Relaxed structures from a DFT study of CCCC adsorbed on Si-terminated CoSi2(111)

They can include metastable forms and reference structures, such as a clean host or a free molecule. Learned potentials proposed many of the starting structures, and made any amorphous part.

A slab (C4Co36Si72), relaxed in rev-vdW-DF2 with the first 54 atoms held:
112
Lattice="11.3475 0 0 -5.6737 9.8272 0 0 0 25" pbc="T T F"
Si 0 2.184 6
Si 3.783 2.184 6
Si 7.565 2.184 6
Si -1.891 5.46 6
Si 1.891 5.46 6
Si 5.674 5.46 6
Si -3.782 8.735 6
Si 0 8.735 6
Si 3.783 8.735 6
Co 1.891 1.092 6.772
Co 5.674 1.092 6.772
Co 9.456 1.092 6.772
Co 0 4.368 6.772
Co 3.783 4.368 6.772
Co 7.565 4.368 6.772
Co -1.891 7.643 6.772
Co 1.891 7.643 6.772
Co 5.674 7.643 6.772
Si 0 0 7.544
Si 3.783 0 7.544
Si 7.565 0 7.544
Si -1.891 3.276 7.544
Si 1.891 3.276 7.544
Si 5.674 3.276 7.544
Si -3.783 6.552 7.544
Si 0 6.552 7.544
Si 3.783 6.552 7.544
Si 1.891 1.092 9.088
Si 5.674 1.092 9.088
Si 9.456 1.092 9.088
Si 0 4.368 9.088
Si 3.783 4.368 9.088
Si 7.565 4.368 9.088
Si -1.891 7.643 9.088
Si 1.891 7.643 9.088
Si 5.674 7.643 9.088
Co 0 0 9.861
Co 3.783 0 9.861
Co 7.565 0 9.861
Co -1.891 3.276 9.861
Co 1.891 3.276 9.861
Co 5.674 3.276 9.861
Co -3.783 6.552 9.861
Co 0 6.552 9.861
Co 3.783 6.552 9.861
Si 0 2.184 10.633
Si 3.783 2.184 10.633
Si 7.565 2.184 10.633
Si -1.891 5.46 10.633
Si 1.891 5.46 10.633
Si 5.674 5.46 10.633
Si -3.782 8.735 10.633
Si 0 8.735 10.633
Si 3.783 8.735 10.633
Si 0.006 -0.001 12.2
Si -1.876 3.275 12.178
Si 1.903 3.273 12.188
Si 5.681 3.26 12.177
Si -3.78 6.548 12.173
Si 3.772 6.535 12.19
Si 0.025 6.556 12.166
Si -1.872 9.807 12.196
Si 1.917 9.811 12.196
Co 3.793 2.165 12.939
Co -1.869 5.471 12.897
Co 5.666 5.455 12.927
Co -3.785 8.718 12.945
Co 0.004 2.199 12.958
Co 7.585 2.176 12.951
Co 1.878 5.454 12.968
Co 0.027 8.722 12.965
Co 3.804 8.706 12.963
Si 1.886 1.07 13.713
Si 5.684 1.089 13.719
Si 9.465 1.072 13.714
Si 3.773 4.355 13.697
Si 7.549 4.363 13.662
Si -1.885 7.649 13.701
Si -0.006 4.371 13.751
Si 1.91 7.631 13.757
Si 5.697 7.617 13.756
Si -1.938 5.402 15.089
Si 3.766 2.174 15.241
Si 5.64 5.412 15.201
Si 0.014 2.221 15.261
Si 7.578 2.21 15.259
Si 1.843 5.444 15.274
Si -3.725 8.682 15.284
Si 3.849 8.681 15.277
Si 0.046 8.752 15.261
Co 9.479 1.036 16.011
Co 1.87 1.082 16.01
Co 5.7 1.117 16.036
Co 3.749 4.348 16.002
Co 7.573 4.445 15.969
Co -1.774 7.64 15.993
Co -0.129 4.42 16.145
Co 5.754 7.57 16.117
Co 1.933 7.667 16.098
Si 3.791 0.038 16.624
Si 7.587 0.046 16.671
Si 1.847 3.275 16.689
Si 3.807 6.506 16.669
Si 5.679 9.798 16.663
Si 9.469 3.075 16.86
Si 5.59 3.246 16.867
C -1.39 5.92 16.902
Si 0.318 6.58 17.056
C -2.672 5.551 17.503
Si 6.876 6.188 17.489
C 8.268 4.187 17.819
C 6.795 4.268 17.842

A slab (C4Co36Si72), relaxed in rev-vdW-DF2 with the first 54 atoms held:
112
Lattice="11.3475 0 0 -5.6737 9.8272 0 0 0 25" pbc="T T F"
Si 0 2.184 6
Si 3.783 2.184 6
Si 7.565 2.184 6
Si -1.891 5.46 6
Si 1.891 5.46 6
Si 5.674 5.46 6
Si -3.782 8.735 6
Si 0 8.735 6
Si 3.783 8.735 6
Co 1.891 1.092 6.772
Co 5.674 1.092 6.772
Co 9.456 1.092 6.772
Co 0 4.368 6.772
Co 3.783 4.368 6.772
Co 7.565 4.368 6.772
Co -1.891 7.643 6.772
Co 1.891 7.643 6.772
Co 5.674 7.643 6.772
Si 0 0 7.544
Si 3.783 0 7.544
Si 7.565 0 7.544
Si -1.891 3.276 7.544
Si 1.891 3.276 7.544
Si 5.674 3.276 7.544
Si -3.783 6.552 7.544
Si 0 6.552 7.544
Si 3.783 6.552 7.544
Si 1.891 1.092 9.088
Si 5.674 1.092 9.088
Si 9.456 1.092 9.088
Si 0 4.368 9.088
Si 3.783 4.368 9.088
Si 7.565 4.368 9.088
Si -1.891 7.643 9.088
Si 1.891 7.643 9.088
Si 5.674 7.643 9.088
Co 0 0 9.861
Co 3.783 0 9.861
Co 7.565 0 9.861
Co -1.891 3.276 9.861
Co 1.891 3.276 9.861
Co 5.674 3.276 9.861
Co -3.783 6.552 9.861
Co 0 6.552 9.861
Co 3.783 6.552 9.861
Si 0 2.184 10.633
Si 3.783 2.184 10.633
Si 7.565 2.184 10.633
Si -1.891 5.46 10.633
Si 1.891 5.46 10.633
Si 5.674 5.46 10.633
Si -3.782 8.735 10.633
Si 0 8.735 10.633
Si 3.783 8.735 10.633
Si -1.87 3.266 12.174
Si 1.915 3.257 12.186
Si 5.712 3.271 12.201
Si 0.031 6.538 12.181
Si 3.814 6.523 12.213
Si 7.561 6.542 12.172
Si -1.863 9.815 12.184
Si 1.932 9.811 12.195
Si 5.684 9.789 12.187
Co 0.01 2.143 12.91
Co 3.811 2.18 12.938
Co -1.893 5.467 12.882
Co -3.775 8.721 12.929
Co 0.037 8.722 12.938
Co 7.61 2.173 12.953
Co 1.909 5.433 12.97
Co 5.709 5.442 13.001
Co 3.803 8.71 12.978
Si -0.014 4.345 13.649
Si 1.909 1.085 13.686
Si 5.709 1.088 13.708
Si 9.478 1.069 13.748
Si 3.801 4.363 13.747
Si 7.602 4.351 13.742
Si 1.909 7.616 13.74
Si -1.879 7.652 13.667
Si 5.694 7.63 13.758
Si -1.906 5.548 15.132
Si 0.049 2.13 15.187
Si 3.833 2.155 15.24
Si 0.029 8.744 15.242
Si -3.752 8.768 15.225
Si 7.609 2.174 15.27
Si 1.813 5.382 15.303
Si 5.762 5.412 15.335
Si 3.806 8.729 15.31
Co -0.192 4.27 15.913
Co 1.926 1.119 15.994
Co 5.72 1.08 16.012
Co -1.865 7.675 15.969
Co 9.494 1.133 16.109
Co 3.772 4.346 16.061
Co 7.678 4.308 16.13
Co 1.882 7.577 16.06
Co 5.72 7.604 16.085
Si 3.799 0.01 16.671
Si 5.672 3.251 16.685
Si 3.793 6.527 16.674
Si -5.602 9.808 16.68
Si 1.908 9.772 16.689
Si -0.065 6.535 16.8
Si 1.87 3.258 16.853
Si -3.725 6.678 16.872
Si -1.3 2.729 17.597
C 0.32 3.725 17.793
C -0.484 4.943 17.812
C 8.251 5.197 17.756
C -1.932 4.552 17.964

A slab (C4Co36Si72), relaxed in rev-vdW-DF2 with the first 54 atoms held:
112
Lattice="11.3475 0 0 -5.6737 9.8272 0 0 0 25" pbc="T T F"
Si 0 2.184 6
Si 3.783 2.184 6
Si 7.565 2.184 6
Si -1.891 5.46 6
Si 1.891 5.46 6
Si 5.674 5.46 6
Si -3.782 8.735 6
Si 0 8.735 6
Si 3.783 8.735 6
Co 1.891 1.092 6.772
Co 5.674 1.092 6.772
Co 9.456 1.092 6.772
Co 0 4.368 6.772
Co 3.783 4.368 6.772
Co 7.565 4.368 6.772
Co -1.891 7.643 6.772
Co 1.891 7.643 6.772
Co 5.674 7.643 6.772
Si 0 0 7.544
Si 3.783 0 7.544
Si 7.565 0 7.544
Si -1.891 3.276 7.544
Si 1.891 3.276 7.544
Si 5.674 3.276 7.544
Si -3.783 6.552 7.544
Si 0 6.552 7.544
Si 3.783 6.552 7.544
Si 1.891 1.092 9.088
Si 5.674 1.092 9.088
Si 9.456 1.092 9.088
Si 0 4.368 9.088
Si 3.783 4.368 9.088
Si 7.565 4.368 9.088
Si -1.891 7.643 9.088
Si 1.891 7.643 9.088
Si 5.674 7.643 9.088
Co 0 0 9.861
Co 3.783 0 9.861
Co 7.565 0 9.861
Co -1.891 3.276 9.861
Co 1.891 3.276 9.861
Co 5.674 3.276 9.861
Co -3.783 6.552 9.861
Co 0 6.552 9.861
Co 3.783 6.552 9.861
Si 0 2.184 10.633
Si 3.783 2.184 10.633
Si 7.565 2.184 10.633
Si -1.891 5.46 10.633
Si 1.891 5.46 10.633
Si 5.674 5.46 10.633
Si -3.782 8.735 10.633
Si 0 8.735 10.633
Si 3.783 8.735 10.633
Si 0.015 0.006 12.196
Si -1.871 3.263 12.185
Si 1.903 3.262 12.191
Si 5.699 3.263 12.188
Si -3.753 6.535 12.189
Si 0.026 6.537 12.186
Si 3.788 6.539 12.194
Si -1.868 9.819 12.181
Si 1.917 9.813 12.182
Co 3.801 2.176 12.929
Co 7.593 2.163 12.946
Co 5.686 5.453 12.93
Co -3.762 8.726 12.926
Co 0.024 8.725 12.924
Co 3.798 8.726 12.944
Co 0.01 2.194 12.974
Co -1.853 5.443 12.954
Co 1.898 5.439 12.951
Si 1.908 1.086 13.709
Si 5.683 1.077 13.697
Si 9.47 1.071 13.749
Si 3.791 4.357 13.717
Si 7.58 4.354 13.672
Si -1.875 7.642 13.695
Si 1.902 7.634 13.719
Si 5.686 7.642 13.704
Si 0.024 4.369 13.793
Si 7.522 2.124 15.234
Si 3.813 2.166 15.231
Si 5.681 5.449 15.237
Si -1.869 5.497 15.247
Si -3.765 8.726 15.228
Si -0.022 8.72 15.213
Si -0.002 2.179 15.266
Si 1.902 5.46 15.265
Si 3.762 8.739 15.262
Co 1.895 1.104 16.019
Co 5.676 1.053 16.012
Co 7.572 4.346 15.954
Co 3.792 4.361 16.027
Co -1.901 7.638 16.016
Co 1.889 7.641 16.03
Co 5.667 7.631 16.006
Co 9.461 1.075 16.093
Co 0.052 4.41 16.255
Si -1.921 3.332 16.518
Si -5.591 9.771 16.631
Si 1.985 3.235 16.712
Si 5.68 3.263 16.675
Si 3.788 6.548 16.686
Si 7.55 6.54 16.68
Si -0.001 6.654 16.713
Si -1.903 9.82 16.702
Si 1.805 9.742 16.847
C -0.482 3.728 17.89
C 8.583 0.764 18.028
C 9.416 1.696 18.285
C -1.22 2.849 18.479

A slab (C4Co36Si72), relaxed in rev-vdW-DF2 with the first 54 atoms held:
112
Lattice="11.3475 0 0 -5.6737 9.8272 0 0 0 25" pbc="T T F"
Si 0 2.184 6
Si 3.783 2.184 6
Si 7.565 2.184 6
Si -1.891 5.46 6
Si 1.891 5.46 6
Si 5.674 5.46 6
Si -3.782 8.735 6
Si 0 8.735 6
Si 3.783 8.735 6
Co 1.891 1.092 6.772
Co 5.674 1.092 6.772
Co 9.456 1.092 6.772
Co 0 4.368 6.772
Co 3.783 4.368 6.772
Co 7.565 4.368 6.772
Co -1.891 7.643 6.772
Co 1.891 7.643 6.772
Co 5.674 7.643 6.772
Si 0 0 7.544
Si 3.783 0 7.544
Si 7.565 0 7.544
Si -1.891 3.276 7.544
Si 1.891 3.276 7.544
Si 5.674 3.276 7.544
Si -3.783 6.552 7.544
Si 0 6.552 7.544
Si 3.783 6.552 7.544
Si 1.891 1.092 9.088
Si 5.674 1.092 9.088
Si 9.456 1.092 9.088
Si 0 4.368 9.088
Si 3.783 4.368 9.088
Si 7.565 4.368 9.088
Si -1.891 7.643 9.088
Si 1.891 7.643 9.088
Si 5.674 7.643 9.088
Co 0 0 9.861
Co 3.783 0 9.861
Co 7.565 0 9.861
Co -1.891 3.276 9.861
Co 1.891 3.276 9.861
Co 5.674 3.276 9.861
Co -3.783 6.552 9.861
Co 0 6.552 9.861
Co 3.783 6.552 9.861
Si 0 2.184 10.633
Si 3.783 2.184 10.633
Si 7.565 2.184 10.633
Si -1.891 5.46 10.633
Si 1.891 5.46 10.633
Si 5.674 5.46 10.633
Si -3.782 8.735 10.633
Si 0 8.735 10.633
Si 3.783 8.735 10.633
Si -1.879 3.272 12.175
Si 1.907 3.273 12.178
Si 5.69 3.285 12.19
Si 0.022 6.536 12.179
Si 3.812 6.535 12.198
Si -3.783 6.556 12.168
Si -5.668 9.825 12.191
Si -1.891 9.812 12.186
Si 1.908 9.822 12.193
Co 0.006 2.188 12.945
Co 3.794 2.182 12.926
Co 7.581 2.197 12.948
Co -1.892 5.457 12.914
Co 0.009 8.715 12.94
Co 3.796 8.719 12.942
Co 1.917 5.451 12.956
Co 5.705 5.456 12.982
Co -3.792 8.732 12.955
Si 1.898 1.098 13.708
Si 5.681 1.085 13.691
Si 9.465 1.083 13.705
Si 0.038 4.357 13.705
Si 3.803 4.358 13.739
Si -1.898 7.644 13.698
Si 1.896 7.631 13.73
Si 7.58 4.367 13.761
Si 5.673 7.635 13.759
Si -1.799 5.421 15.11
Si 0.001 2.189 15.237
Si 3.821 2.16 15.222
Si 7.559 2.205 15.241
Si -0.042 8.724 15.233
Si 3.765 8.713 15.246
Si 1.922 5.436 15.267
Si 5.731 5.449 15.295
Si -3.807 8.736 15.252
Co 1.893 1.099 16.013
Co 5.695 1.076 15.995
Co 9.464 1.055 16.011
Co -1.946 7.595 16.007
Co 3.831 4.348 16.055
Co 0.019 4.407 16.056
Co 7.708 4.412 16.148
Co 1.891 7.632 16.061
Co 5.622 7.647 16.101
Si -1.878 9.813 16.635
Si -0.002 0.026 16.666
Si 5.734 3.256 16.679
Si 3.748 6.519 16.709
Si 1.893 9.825 16.678
Si 9.337 3.022 16.931
Si 2.041 3.219 16.854
Si 0.058 6.765 16.872
C -2.402 5.789 16.963
Si 7.372 6.73 16.985
C -1.076 5.438 17.574
C 0.621 3.731 17.82
C -0.708 4.081 17.922

A slab (C4Co36Si72), relaxed in rev-vdW-DF2 with the first 54 atoms held:
112
Lattice="11.3475 0 0 -5.6737 9.8272 0 0 0 25" pbc="T T F"
Si 0 2.184 6
Si 3.783 2.184 6
Si 7.565 2.184 6
Si -1.891 5.46 6
Si 1.891 5.46 6
Si 5.674 5.46 6
Si -3.782 8.735 6
Si 0 8.735 6
Si 3.783 8.735 6
Co 1.891 1.092 6.772
Co 5.674 1.092 6.772
Co 9.456 1.092 6.772
Co 0 4.368 6.772
Co 3.783 4.368 6.772
Co 7.565 4.368 6.772
Co -1.891 7.643 6.772
Co 1.891 7.643 6.772
Co 5.674 7.643 6.772
Si 0 0 7.544
Si 3.783 0 7.544
Si 7.565 0 7.544
Si -1.891 3.276 7.544
Si 1.891 3.276 7.544
Si 5.674 3.276 7.544
Si -3.783 6.552 7.544
Si 0 6.552 7.544
Si 3.783 6.552 7.544
Si 1.891 1.092 9.088
Si 5.674 1.092 9.088
Si 9.456 1.092 9.088
Si 0 4.368 9.088
Si 3.783 4.368 9.088
Si 7.565 4.368 9.088
Si -1.891 7.643 9.088
Si 1.891 7.643 9.088
Si 5.674 7.643 9.088
Co 0 0 9.861
Co 3.783 0 9.861
Co 7.565 0 9.861
Co -1.891 3.276 9.861
Co 1.891 3.276 9.861
Co 5.674 3.276 9.861
Co -3.783 6.552 9.861
Co 0 6.552 9.861
Co 3.783 6.552 9.861
Si 0 2.184 10.633
Si 3.783 2.184 10.633
Si 7.565 2.184 10.633
Si -1.891 5.46 10.633
Si 1.891 5.46 10.633
Si 5.674 5.46 10.633
Si -3.782 8.735 10.633
Si 0 8.735 10.633
Si 3.783 8.735 10.633
Si 1.903 3.245 12.196
Si 5.699 3.249 12.19
Si -1.86 3.264 12.186
Si -3.754 6.538 12.183
Si 0.024 6.54 12.191
Si 3.792 6.532 12.19
Si -5.652 9.821 12.194
Si -1.87 9.813 12.184
Si 1.911 9.814 12.182
Co 3.796 2.161 12.947
Co 7.6 2.165 12.939
Co 1.898 5.429 12.938
Co 5.691 5.447 12.918
Co -1.862 5.453 12.945
Co -3.761 8.726 12.935
Co 0.015 8.731 12.944
Co 3.801 8.725 12.935
Co 0.016 2.167 12.975
Si 1.909 1.075 13.749
Si 5.692 1.094 13.724
Si 9.475 1.071 13.742
Si 3.795 4.348 13.698
Si 7.585 4.357 13.689
Si -1.879 7.643 13.722
Si 1.903 7.627 13.688
Si 5.693 7.633 13.689
Si 0.005 4.346 13.751
Si 7.605 2.184 15.22
Si -1.877 5.501 15.249
Si 5.684 5.46 15.211
Si -3.783 8.703 15.234
Si -0.026 8.718 15.23
Si 3.833 8.695 15.233
Si 3.8 2.138 15.267
Si 0.014 2.151 15.302
Si 1.863 5.419 15.25
Co 3.77 4.352 15.995
Co 7.601 4.364 15.987
Co 1.884 7.601 15.978
Co 5.682 7.606 16.007
Co 9.48 1.036 16.12
Co 1.934 1.053 16.078
Co 5.717 1.131 16.059
Co -0.04 4.32 16.084
Co -1.883 7.681 16.055
Si 1.918 9.714 16.536
Si 5.677 3.405 16.61
Si 1.898 3.261 16.699
Si -0.001 6.533 16.699
Si 3.778 6.522 16.679
Si 7.569 6.533 16.688
Si -5.619 9.763 16.677
Si -1.915 3.315 16.887
Si -1.898 9.816 16.959
C 8.8 1.838 17.844
C 5.205 0.581 17.942
C 6.519 0.8 18.039
C 7.73 1.345 18.401
